Relaxed structures: Pm-3m Mg3NF3(100) on Fm-3m NaBr(100)

5 cells of Mg3NF3(100) on 5 of NaBr(100), with [01-2] along [01-3]; the film is strained by −0.4% and −0.4% in the plane and +0.4% along its normal. The learned potential PET-MAD placed the film on the substrate, for up to three pairs of terminations. DFT then relaxed up to 6 Å on each side of the interface, with the rest of the substrate held and the rest of the film rigid, and the same atoms of each slab alone.

The interface (35 Br, 75 F, 75 Mg, 25 N and 35 Na atoms), relaxed in r2SCAN+rVV10:
245
Lattice="4.165 8.3299 0 -8.3299 4.165 0 0 0 53.76" pbc="T T F"
Br -2.081 2.077 7.043
Br -6.246 6.242 7.043
Br -2.081 6.242 7.043
Br 2.084 6.242 7.043
Br -2.081 10.407 7.043
Na -4.162 4.162 7.173
Na 0.003 4.162 7.173
Na -4.162 8.327 7.173
Na 0.003 8.327 7.173
Na -4.162 12.492 7.173
Na -2.074 2.085 10.034
Na -6.239 6.25 10.034
Na -2.074 6.25 10.034
Na 2.091 6.25 10.034
Na -2.074 10.415 10.034
Br -4.165 4.162 10.072
Br 0 4.162 10.072
Br -4.165 8.327 10.072
Br 0 8.327 10.072
Br -4.165 12.492 10.072
Na 0 0 13.004
Br -2.083 2.083 13.004
Na -4.165 4.165 13.004
Na 0 4.165 13.004
Br -6.247 6.247 13.004
Br -2.083 6.247 13.004
Br 2.083 6.247 13.004
Na -4.165 8.33 13.004
Na 0 8.33 13.004
Br -2.083 10.412 13.004
Br 0 0 15.949
Na -2.083 2.083 15.949
Br -4.165 4.165 15.949
Br 0 4.165 15.949
Na -6.247 6.247 15.949
Na -2.083 6.247 15.949
Na 2.083 6.247 15.949
Br -4.165 8.33 15.949
Br 0 8.33 15.949
Na -2.083 10.412 15.949
Na 0 0 18.894
Br -2.083 2.083 18.894
Na -4.165 4.165 18.894
Na 0 4.165 18.894
Br -6.247 6.247 18.894
Br -2.083 6.247 18.894
Br 2.083 6.247 18.894
Na -4.165 8.33 18.894
Na 0 8.33 18.894
Br -2.083 10.412 18.894
Na -2.121 2.04 21.828
Br 0.003 4.166 21.779
Na -6.197 6.206 21.827
Na -2.125 6.292 21.831
Na 2.131 6.295 21.829
Na -2.08 10.413 21.85
Br 0.011 0.045 21.868
Br -4.118 4.159 21.867
Br -4.205 8.338 21.868
Br -0.003 8.288 21.867
Na 0.008 4.172 24.507
Br -2.076 10.414 24.685
Br -2.144 2.01 24.815
Br -6.162 6.18 24.815
Br -2.149 6.32 24.815
Br 2.158 6.326 24.814
Na -4.114 4.066 24.976
Na -8.219 4.21 24.974
Na -0.092 8.291 24.967
Na -4.202 8.434 24.982
F -4.498 3.433 27.37
F -7.584 3.832 27.372
F -0.726 8.682 27.372
F -3.806 9.078 27.373
Mg -3.204 1.735 27.548
Mg -5.881 5.121 27.549
F -4.151 6.256 27.537
Mg -2.421 7.389 27.55
F 2.098 8.338 27.538
Mg 3.231 6.61 27.551
F 1.184 2.556 27.661
F -1.6 2.998 27.66
F 1.629 5.347 27.661
F -1.158 5.789 27.661
Mg 0.014 4.173 27.781
F -2.069 10.42 29.523
N -3.328 1.687 29.622
Mg -4.571 3.353 29.572
Mg -7.496 3.753 29.574
N -5.831 4.996 29.622
Mg -4.151 6.255 29.626
N -2.472 7.514 29.622
Mg 2.096 8.338 29.627
Mg -0.806 8.758 29.574
Mg -3.732 9.157 29.572
N -4.975 10.823 29.623
F -0.414 1.249 29.695
Mg -1.659 2.933 29.717
F -2.91 4.601 29.695
Mg 1.686 5.412 29.718
Mg -1.226 5.845 29.719
Mg -7.077 6.665 29.718
F 0.441 7.096 29.698
F -5.393 7.91 29.696
N 0.014 4.173 29.783
F -4.58 3.331 31.74
F -7.474 3.745 31.741
F -4.151 6.255 31.739
F 2.095 8.337 31.739
F -0.827 8.765 31.74
F -3.722 9.18 31.741
Mg 0.819 9.997 31.75
F -1.675 2.911 31.784
Mg 0.014 4.173 31.806
Mg -5.81 4.978 31.75
F 1.702 5.435 31.784
F -1.245 5.863 31.784
F -7.057 6.647 31.784
Mg -2.493 7.533 31.75
Mg -4.956 10.844 31.75
F -0.402 1.258 33.865
N -3.318 1.674 33.865
Mg -1.652 2.923 33.865
Mg -4.567 3.34 33.865
Mg -7.483 3.756 33.865
N 0.014 4.173 33.865
F -2.901 4.589 33.865
N -5.817 5.006 33.865
Mg 1.68 5.422 33.865
Mg -1.235 5.839 33.865
Mg -4.151 6.255 33.865
Mg -7.066 6.672 33.865
F 0.431 7.088 33.865
N -2.485 7.505 33.865
F -5.4 7.921 33.865
Mg 2.096 8.338 33.865
Mg -0.819 8.754 33.865
Mg -3.734 9.171 33.865
F -2.068 10.42 33.865
N -4.984 10.837 33.865
Mg -3.318 1.674 35.965
F -1.652 2.923 35.965
F -4.567 3.34 35.965
F -7.483 3.756 35.965
Mg 0.014 4.173 35.965
Mg -5.817 5.006 35.965
F 1.68 5.422 35.965
F -1.235 5.839 35.965
F -4.151 6.255 35.965
F -7.066 6.672 35.965
Mg -2.485 7.505 35.965
F 2.096 8.338 35.965
F -0.819 8.754 35.965
F -3.734 9.171 35.965
Mg -4.984 10.837 35.965
F -0.402 1.258 38.065
N -3.318 1.674 38.065
Mg -1.652 2.923 38.065
Mg -4.567 3.34 38.065
Mg -7.483 3.756 38.065
N 0.014 4.173 38.065
F -2.901 4.589 38.065
N -5.817 5.006 38.065
Mg 1.68 5.422 38.065
Mg -1.235 5.839 38.065
Mg -4.151 6.255 38.065
Mg -7.066 6.672 38.065
F 0.431 7.088 38.065
N -2.485 7.505 38.065
F -5.4 7.921 38.065
Mg 2.096 8.338 38.065
Mg -0.819 8.754 38.065
Mg -3.734 9.171 38.065
F -2.068 10.42 38.065
N -4.984 10.837 38.065
Mg -3.318 1.674 40.165
F -1.652 2.923 40.165
F -4.567 3.34 40.165
F -7.483 3.756 40.165
Mg 0.014 4.173 40.165
Mg -5.817 5.006 40.165
F 1.68 5.422 40.165
F -1.235 5.839 40.165
F -4.151 6.255 40.165
F -7.066 6.672 40.165
Mg -2.485 7.505 40.165
F 2.096 8.338 40.165
F -0.819 8.754 40.165
F -3.734 9.171 40.165
Mg -4.984 10.837 40.165
F -0.404 1.257 42.258
N -3.318 1.673 42.264
Mg -1.653 2.924 42.272
Mg -4.569 3.34 42.271
Mg -7.484 3.757 42.272
N 0.014 4.172 42.264
F -2.903 4.589 42.258
N -5.817 5.005 42.264
Mg 1.679 5.423 42.272
Mg -1.237 5.838 42.271
Mg -4.152 6.256 42.272
Mg -7.067 6.671 42.271
F 0.429 7.088 42.258
N -2.485 7.504 42.264
F -5.402 7.921 42.258
Mg 2.095 8.337 42.271
Mg -0.82 8.755 42.272
Mg -3.736 9.171 42.271
F -2.07 10.42 42.258
N -4.984 10.836 42.264
Mg -3.322 1.672 44.377
F -1.655 2.922 44.37
F -4.572 3.336 44.37
F -7.486 3.755 44.37
Mg 0.01 4.171 44.377
Mg -5.821 5.004 44.377
F 1.677 5.421 44.37
F -1.24 5.835 44.37
F -4.154 6.254 44.37
F -7.071 6.668 44.37
Mg -2.489 7.503 44.377
F 2.092 8.334 44.37
F -0.822 8.753 44.37
F -3.739 9.167 44.37
Mg -4.988 10.835 44.377
N -3.324 1.672 46.472
Mg -1.658 2.922 46.515
Mg -4.574 3.338 46.513
Mg -7.489 3.756 46.515
N 0.008 4.171 46.472
N -5.823 5.003 46.472
Mg 1.674 5.421 46.515
Mg -1.242 5.837 46.513
Mg -4.157 6.254 46.515
Mg -7.073 6.67 46.513
N -2.491 7.503 46.472
Mg 2.09 8.336 46.513
Mg -0.825 8.753 46.515
Mg -3.741 9.169 46.513
N -4.99 10.834 46.472
F -0.408 1.254 46.731
F -2.907 4.586 46.731
F 0.425 7.085 46.731
F -5.406 7.918 46.731
F -2.074 10.417 46.731

The strained slab of Pm-3m Mg3NF3(100) alone (75 F, 75 Mg and 25 N atoms), relaxed in r2SCAN+rVV10:
175
Lattice="4.165 8.3299 0 -8.3299 4.165 0 0 0 33.6" pbc="T T F"
F -1.651 2.924 7.187
F -4.567 3.341 7.187
F -7.482 3.757 7.187
F 1.68 5.424 7.187
F -1.234 5.84 7.187
F -4.15 6.256 7.187
F -7.066 6.673 7.187
F 2.097 8.338 7.187
F -0.818 8.755 7.187
F -3.733 9.172 7.187
Mg -3.317 1.675 7.286
Mg 0.015 4.174 7.286
Mg -5.816 5.007 7.286
Mg -2.484 7.506 7.286
Mg -4.983 10.838 7.286
F -0.401 1.258 9.334
N -3.316 1.675 9.329
Mg -1.65 2.924 9.31
Mg -4.566 3.341 9.31
Mg -7.481 3.757 9.31
N 0.016 4.174 9.329
F -2.9 4.59 9.334
N -5.815 5.007 9.329
Mg 1.682 5.423 9.31
Mg -1.234 5.84 9.31
Mg -4.149 6.256 9.31
Mg -7.065 6.673 9.31
F 0.432 7.089 9.334
N -2.483 7.506 9.329
F -5.399 7.922 9.334
Mg 2.098 8.338 9.31
Mg -0.817 8.755 9.31
Mg -3.733 9.171 9.31
F -2.067 10.421 9.334
N -4.982 10.838 9.329
Mg -3.315 1.675 11.428
F -1.649 2.924 11.421
F -4.565 3.341 11.421
F -7.48 3.758 11.421
Mg 0.017 4.174 11.428
Mg -5.814 5.007 11.428
F 1.683 5.423 11.421
F -1.233 5.84 11.421
F -4.148 6.257 11.421
F -7.064 6.673 11.421
Mg -2.482 7.506 11.428
F 2.099 8.339 11.421
F -0.816 8.755 11.421
F -3.733 9.171 11.421
Mg -4.981 10.838 11.428
F -0.399 1.259 13.529
N -3.314 1.675 13.529
Mg -1.648 2.925 13.529
Mg -4.564 3.341 13.529
Mg -7.479 3.758 13.529
N 0.018 4.175 13.529
F -2.897 4.591 13.529
N -5.813 5.008 13.529
Mg 1.684 5.424 13.529
Mg -1.232 5.84 13.529
Mg -4.147 6.257 13.529
Mg -7.063 6.673 13.529
F 0.434 7.09 13.529
N -2.481 7.506 13.529
F -5.397 7.923 13.529
Mg 2.1 8.339 13.529
Mg -0.815 8.756 13.529
Mg -3.731 9.172 13.529
F -2.064 10.422 13.529
N -4.98 10.838 13.529
Mg -3.314 1.675 15.628
F -1.648 2.925 15.628
F -4.564 3.341 15.628
F -7.479 3.758 15.628
Mg 0.018 4.175 15.628
Mg -5.813 5.008 15.628
F 1.684 5.424 15.628
F -1.232 5.84 15.628
F -4.147 6.257 15.628
F -7.063 6.673 15.628
Mg -2.481 7.506 15.628
F 2.1 8.339 15.628
F -0.815 8.756 15.628
F -3.731 9.172 15.628
Mg -4.98 10.838 15.628
F -0.399 1.259 17.728
N -3.314 1.675 17.728
Mg -1.648 2.925 17.728
Mg -4.564 3.341 17.728
Mg -7.479 3.758 17.728
N 0.018 4.175 17.728
F -2.897 4.591 17.728
N -5.813 5.008 17.728
Mg 1.684 5.424 17.728
Mg -1.232 5.84 17.728
Mg -4.147 6.257 17.728
Mg -7.063 6.673 17.728
F 0.434 7.09 17.728
N -2.481 7.506 17.728
F -5.397 7.923 17.728
Mg 2.1 8.339 17.728
Mg -0.815 8.756 17.728
Mg -3.731 9.172 17.728
F -2.064 10.422 17.728
N -4.98 10.838 17.728
Mg -3.314 1.675 19.828
F -1.648 2.925 19.828
F -4.564 3.341 19.828
F -7.479 3.758 19.828
Mg 0.018 4.175 19.828
Mg -5.813 5.008 19.828
F 1.684 5.424 19.828
F -1.232 5.84 19.828
F -4.147 6.257 19.828
F -7.063 6.673 19.828
Mg -2.481 7.506 19.828
F 2.1 8.339 19.828
F -0.815 8.756 19.828
F -3.731 9.172 19.828
Mg -4.98 10.838 19.828
F -0.4 1.259 21.921
N -3.315 1.675 21.928
Mg -1.649 2.925 21.935
Mg -4.565 3.341 21.935
Mg -7.48 3.758 21.935
N 0.017 4.174 21.928
F -2.899 4.591 21.921
N -5.814 5.007 21.928
Mg 1.683 5.424 21.935
Mg -1.233 5.84 21.935
Mg -4.148 6.257 21.935
Mg -7.064 6.673 21.935
F 0.433 7.09 21.921
N -2.481 7.506 21.928
F -5.398 7.923 21.921
Mg 2.099 8.339 21.935
Mg -0.816 8.756 21.935
Mg -3.732 9.172 21.935
F -2.066 10.422 21.921
N -4.981 10.838 21.928
Mg -3.318 1.674 24.041
F -1.651 2.923 24.033
F -4.568 3.338 24.034
F -7.482 3.756 24.033
Mg 0.014 4.173 24.041
Mg -5.817 5.006 24.041
F 1.681 5.422 24.033
F -1.236 5.837 24.034
F -4.15 6.255 24.033
F -7.067 6.67 24.034
Mg -2.485 7.505 24.041
F 2.096 8.336 24.034
F -0.818 8.754 24.033
F -3.735 9.169 24.034
Mg -4.984 10.837 24.041
N -3.32 1.673 26.135
N 0.012 4.172 26.135
N -5.819 5.005 26.135
N -2.487 7.504 26.135
N -4.986 10.836 26.135
Mg -1.654 2.924 26.178
Mg -4.57 3.339 26.176
Mg -7.485 3.757 26.178
Mg 1.678 5.423 26.178
Mg -1.238 5.838 26.176
Mg -4.153 6.256 26.178
Mg -7.069 6.671 26.176
Mg 2.094 8.337 26.176
Mg -0.821 8.755 26.178
Mg -3.737 9.17 26.176
F -0.405 1.256 26.395
F -2.904 4.588 26.395
F 0.428 7.087 26.395
F -5.402 7.92 26.395
F -2.071 10.419 26.395

The interface (35 Br, 75 F, 75 Mg, 25 N and 35 Na atoms), relaxed in r2SCAN+rVV10:
245
Lattice="4.165 8.3299 0 -8.3299 4.165 0 0 0 53.76" pbc="T T F"
Br -2.081 2.077 6.953
Br -6.246 6.242 6.953
Br -2.081 6.242 6.953
Br 2.084 6.242 6.953
Br -2.081 10.407 6.953
Na -4.162 4.162 7.082
Na 0.003 4.162 7.082
Na -4.162 8.327 7.082
Na 0.003 8.327 7.082
Na -4.162 12.492 7.082
Na -2.074 2.085 9.944
Na -6.239 6.25 9.944
Na -2.074 6.25 9.944
Na 2.091 6.25 9.944
Na -2.074 10.415 9.944
Br -4.165 4.162 9.981
Br 0 4.162 9.981
Br -4.165 8.327 9.981
Br 0 8.327 9.981
Br -4.165 12.492 9.981
Na 0 0 12.914
Br -2.083 2.083 12.914
Na -4.165 4.165 12.914
Na 0 4.165 12.914
Br -6.247 6.247 12.914
Br -2.083 6.247 12.914
Br 2.083 6.247 12.914
Na -4.165 8.33 12.914
Na 0 8.33 12.914
Br -2.083 10.412 12.914
Br 0 0 15.859
Na -2.083 2.083 15.859
Br -4.165 4.165 15.859
Br 0 4.165 15.859
Na -6.247 6.247 15.859
Na -2.083 6.247 15.859
Na 2.083 6.247 15.859
Br -4.165 8.33 15.859
Br 0 8.33 15.859
Na -2.083 10.412 15.859
Na 0 0 18.804
Br -2.083 2.083 18.804
Na -4.165 4.165 18.804
Na 0 4.165 18.804
Br -6.247 6.247 18.804
Br -2.083 6.247 18.804
Br 2.083 6.247 18.804
Na -4.165 8.33 18.804
Na 0 8.33 18.804
Br -2.083 10.412 18.804
Br -4.163 4.147 21.737
Br -0.037 4.168 21.749
Na -6.233 6.279 21.743
Na -2.106 6.262 21.721
Na -2.081 10.401 21.739
Br -4.164 12.487 21.727
Na -2.082 2.072 21.754
Na 2.076 6.215 21.752
Br 0.005 8.323 21.758
Br -4.148 8.35 21.759
Na -4.176 4.126 24.649
Br -6.2 6.288 24.608
Na 4.151 8.326 24.595
Br -2.078 2.048 24.736
Na -0.076 4.207 24.711
Br 2.04 6.188 24.686
Br -2.135 6.271 24.667
Na -0.004 8.294 24.69
Br -2.073 10.416 24.717
Na -4.1 8.36 24.867
F -0.422 7.996 27.239
Mg -2.122 6.695 27.541
F -3.803 5.447 27.595
Mg -1.719 9.667 27.67
F 2.052 4.625 27.761
N -0.846 5.05 27.837
Mg 0.826 6.304 27.769
N -3.385 8.373 27.764
Mg 1.238 9.254 27.842
F -2.978 11.309 27.79
F -1.279 2.155 27.929
N -4.211 2.568 27.883
Mg -2.529 3.798 27.901
Mg -5.481 4.216 27.943
Mg -5.057 7.105 27.879
N 2.463 7.58 27.924
Mg -4.634 10.065 27.896
Mg -0.047 0.489 28.025
Mg 0.39 3.376 27.988
N -6.718 5.872 27.991
Mg -3.32 8.359 29.935
F -1.707 9.609 29.947
Mg -4.229 2.525 29.983
F 0.383 3.421 30.025
F -2.548 3.836 29.975
F -5.445 4.213 30.019
Mg -0.888 5.12 29.967
Mg -6.685 5.892 30.047
F 0.773 6.324 29.968
F -2.112 6.734 29.961
F -5 7.13 29.978
Mg 2.421 7.545 30.007
F 1.177 9.21 29.988
F -4.615 10.028 29.967
F -0.046 0.462 30.055
Mg -0.043 0.47 32.113
F -1.292 2.14 32.095
N -4.207 2.552 32.094
Mg 0.371 3.398 32.101
Mg -2.54 3.808 32.081
Mg -5.451 4.218 32.111
F 2.043 4.639 32.092
N -0.878 5.062 32.093
F -3.791 5.471 32.096
N -6.7 5.893 32.113
Mg 0.788 6.302 32.103
Mg -2.125 6.724 32.091
Mg -5.028 7.144 32.099
N 2.453 7.547 32.101
F -0.456 7.971 32.096
N -3.367 8.386 32.085
Mg 1.206 9.219 32.101
Mg -1.71 9.632 32.087
Mg -4.617 10.046 32.08
F -2.956 11.302 32.097
F -0.041 0.473 34.203
Mg -4.206 2.556 34.203
F 0.375 3.389 34.203
F -2.54 3.805 34.203
F -5.455 4.222 34.203
Mg -0.874 5.055 34.203
Mg -6.705 5.888 34.203
F 0.792 6.304 34.203
F -2.124 6.721 34.203
F -5.039 7.137 34.203
Mg 2.458 7.554 34.203
Mg -3.373 8.387 34.203
F 1.208 9.22 34.203
F -1.707 9.636 34.203
F -4.623 10.053 34.203
Mg -0.041 0.473 36.302
F -1.291 2.139 36.302
N -4.206 2.556 36.302
Mg 0.375 3.389 36.302
Mg -2.54 3.805 36.302
Mg -5.455 4.222 36.302
F 2.041 4.638 36.302
N -0.874 5.055 36.302
F -3.79 5.471 36.302
N -6.705 5.888 36.302
Mg 0.792 6.304 36.302
Mg -2.124 6.721 36.302
Mg -5.039 7.137 36.302
N 2.458 7.554 36.302
F -0.458 7.97 36.302
N -3.373 8.387 36.302
Mg 1.208 9.22 36.302
Mg -1.707 9.636 36.302
Mg -4.623 10.053 36.302
F -2.957 11.302 36.302
F -0.041 0.473 38.402
Mg -4.206 2.556 38.402
F 0.375 3.389 38.402
F -2.54 3.805 38.402
F -5.455 4.222 38.402
Mg -0.874 5.055 38.402
Mg -6.705 5.888 38.402
F 0.792 6.304 38.402
F -2.124 6.721 38.402
F -5.039 7.137 38.402
Mg 2.458 7.554 38.402
Mg -3.373 8.387 38.402
F 1.208 9.22 38.402
F -1.707 9.636 38.402
F -4.623 10.053 38.402
Mg -0.041 0.473 40.502
F -1.291 2.139 40.502
N -4.206 2.556 40.502
Mg 0.375 3.389 40.502
Mg -2.54 3.805 40.502
Mg -5.455 4.222 40.502
F 2.041 4.638 40.502
N -0.874 5.055 40.502
F -3.79 5.471 40.502
N -6.705 5.888 40.502
Mg 0.792 6.304 40.502
Mg -2.124 6.721 40.502
Mg -5.039 7.137 40.502
N 2.458 7.554 40.502
F -0.458 7.97 40.502
N -3.373 8.387 40.502
Mg 1.208 9.22 40.502
Mg -1.707 9.636 40.502
Mg -4.623 10.053 40.502
F -2.957 11.302 40.502
F -0.043 0.473 42.602
Mg -4.208 2.555 42.603
F 0.372 3.386 42.602
F -2.542 3.805 42.602
F -5.459 4.219 42.602
Mg -0.876 5.054 42.603
Mg -6.707 5.887 42.603
F 0.79 6.304 42.602
F -2.128 6.718 42.602
F -5.041 7.137 42.602
Mg 2.456 7.553 42.603
Mg -3.375 8.386 42.603
F 1.204 9.217 42.602
F -1.709 9.636 42.602
F -4.626 10.05 42.602
Mg -0.045 0.473 44.724
F -1.295 2.138 44.685
N -4.21 2.554 44.698
Mg 0.37 3.386 44.724
Mg -2.544 3.805 44.724
Mg -5.461 4.219 44.724
F 2.037 4.637 44.685
N -0.878 5.053 44.698
F -3.794 5.47 44.685
N -6.709 5.886 44.698
Mg 0.788 6.304 44.724
Mg -2.129 6.718 44.724
Mg -5.043 7.137 44.724
N 2.454 7.552 44.698
F -0.462 7.969 44.685
N -3.377 8.384 44.698
Mg 1.203 9.217 44.724
Mg -1.711 9.636 44.724
Mg -4.628 10.05 44.724
F -2.961 11.301 44.685
F -0.047 0.473 46.824
Mg -4.21 2.554 46.755
F 0.369 3.387 46.825
F -2.546 3.805 46.824
F -5.462 4.22 46.825
Mg -0.878 5.052 46.755
Mg -6.709 5.886 46.755
F 0.786 6.304 46.824
F -2.13 6.719 46.825
F -5.045 7.137 46.824
Mg 2.454 7.551 46.755
Mg -3.377 8.384 46.755
F 1.202 9.218 46.825
F -1.713 9.636 46.824
F -4.629 10.051 46.825

The strained slab of Pm-3m Mg3NF3(100) alone (75 F, 75 Mg and 25 N atoms), relaxed in r2SCAN+rVV10:
175
Lattice="4.165 8.3299 0 -8.3299 4.165 0 0 0 33.6" pbc="T T F"
F -1.292 2.138 7.23
F 2.04 4.637 7.23
F -3.791 5.47 7.23
F -0.459 7.969 7.23
F -2.958 11.301 7.23
Mg -0.042 0.472 7.435
Mg 0.374 3.387 7.436
Mg -2.541 3.804 7.435
Mg -5.457 4.22 7.436
Mg 0.791 6.303 7.435
Mg -2.125 6.719 7.436
Mg -5.04 7.136 7.435
Mg 1.207 9.218 7.436
Mg -1.708 9.635 7.435
Mg -4.624 10.051 7.436
N -4.207 2.554 7.464
N -0.875 5.053 7.464
N -6.706 5.886 7.464
N 2.457 7.552 7.464
N -3.374 8.385 7.464
F -0.041 0.472 9.554
Mg -4.207 2.554 9.561
F 0.375 3.387 9.554
F -2.541 3.804 9.554
F -5.456 4.22 9.554
Mg -0.875 5.053 9.561
Mg -6.705 5.886 9.561
F 0.791 6.303 9.554
F -2.124 6.719 9.554
F -5.04 7.136 9.554
Mg 2.457 7.552 9.561
Mg -3.374 8.385 9.561
F 1.208 9.218 9.554
F -1.707 9.635 9.554
F -4.623 10.051 9.554
Mg -0.041 0.472 11.667
F -1.29 2.138 11.663
N -4.206 2.555 11.666
Mg 0.376 3.388 11.667
Mg -2.54 3.804 11.667
Mg -5.455 4.221 11.667
F 2.042 4.637 11.663
N -0.874 5.054 11.666
F -3.789 5.47 11.663
N -6.705 5.887 11.666
Mg 0.792 6.303 11.667
Mg -2.123 6.72 11.667
Mg -5.039 7.136 11.667
N 2.458 7.553 11.666
F -0.457 7.969 11.663
N -3.373 8.386 11.666
Mg 1.209 9.219 11.667
Mg -1.707 9.635 11.667
Mg -4.622 10.052 11.667
F -2.956 11.301 11.663
F -0.039 0.473 13.772
Mg -4.205 2.555 13.772
F 0.377 3.388 13.772
F -2.539 3.805 13.772
F -5.454 4.221 13.772
Mg -0.872 5.054 13.772
Mg -6.703 5.887 13.772
F 0.793 6.304 13.772
F -2.122 6.72 13.772
F -5.037 7.137 13.772
Mg 2.46 7.553 13.772
Mg -3.372 8.386 13.772
F 1.21 9.219 13.772
F -1.706 9.636 13.772
F -4.621 10.052 13.772
Mg -0.039 0.473 15.872
F -1.289 2.139 15.872
N -4.205 2.555 15.872
Mg 0.377 3.388 15.872
Mg -2.539 3.805 15.872
Mg -5.454 4.221 15.872
F 2.043 4.638 15.872
N -0.872 5.054 15.872
F -3.788 5.471 15.872
N -6.703 5.887 15.872
Mg 0.793 6.304 15.872
Mg -2.122 6.72 15.872
Mg -5.037 7.137 15.872
N 2.46 7.553 15.872
F -0.456 7.97 15.872
N -3.372 8.386 15.872
Mg 1.21 9.219 15.872
Mg -1.706 9.636 15.872
Mg -4.621 10.052 15.872
F -2.955 11.302 15.872
F -0.039 0.473 17.971
Mg -4.205 2.555 17.971
F 0.377 3.388 17.971
F -2.539 3.805 17.971
F -5.454 4.221 17.971
Mg -0.872 5.054 17.971
Mg -6.703 5.887 17.971
F 0.793 6.304 17.971
F -2.122 6.72 17.971
F -5.037 7.137 17.971
Mg 2.46 7.553 17.971
Mg -3.372 8.386 17.971
F 1.21 9.219 17.971
F -1.706 9.636 17.971
F -4.621 10.052 17.971
Mg -0.039 0.473 20.071
F -1.289 2.139 20.071
N -4.205 2.555 20.071
Mg 0.377 3.388 20.071
Mg -2.539 3.805 20.071
Mg -5.454 4.221 20.071
F 2.043 4.638 20.071
N -0.872 5.054 20.071
F -3.788 5.471 20.071
N -6.703 5.887 20.071
Mg 0.793 6.304 20.071
Mg -2.122 6.72 20.071
Mg -5.037 7.137 20.071
N 2.46 7.553 20.071
F -0.456 7.97 20.071
N -3.372 8.386 20.071
Mg 1.21 9.219 20.071
Mg -1.706 9.636 20.071
Mg -4.621 10.052 20.071
F -2.955 11.302 20.071
F -0.042 0.472 22.171
Mg -4.206 2.554 22.172
F 0.373 3.386 22.171
F -2.541 3.804 22.171
F -5.458 4.219 22.171
Mg -0.874 5.053 22.172
Mg -6.705 5.886 22.172
F 0.791 6.303 22.171
F -2.126 6.718 22.171
F -5.04 7.136 22.171
Mg 2.458 7.552 22.172
Mg -3.373 8.385 22.172
F 1.206 9.217 22.171
F -1.708 9.635 22.171
F -4.625 10.05 22.171
Mg -0.044 0.472 24.294
F -1.293 2.137 24.254
N -4.208 2.553 24.267
Mg 0.372 3.386 24.293
Mg -2.543 3.804 24.294
Mg -5.459 4.219 24.293
F 2.039 4.636 24.254
N -0.876 5.052 24.267
F -3.792 5.469 24.254
N -6.707 5.885 24.267
Mg 0.789 6.303 24.294
Mg -2.127 6.718 24.293
Mg -5.042 7.136 24.294
N 2.456 7.551 24.267
F -0.46 7.968 24.254
N -3.375 8.384 24.267
Mg 1.205 9.217 24.293
Mg -1.71 9.635 24.294
Mg -4.626 10.05 24.293
F -2.959 11.3 24.254
Mg -4.208 2.553 26.324
Mg -0.876 5.052 26.324
Mg -6.707 5.885 26.324
Mg 2.456 7.551 26.324
Mg -3.375 8.384 26.324
F -0.045 0.472 26.393
F 0.371 3.387 26.394
F -2.544 3.804 26.393
F -5.46 4.22 26.394
F 0.788 6.303 26.393
F -2.128 6.719 26.394
F -5.043 7.136 26.393
F 1.204 9.218 26.394
F -1.711 9.635 26.393
F -4.627 10.051 26.394
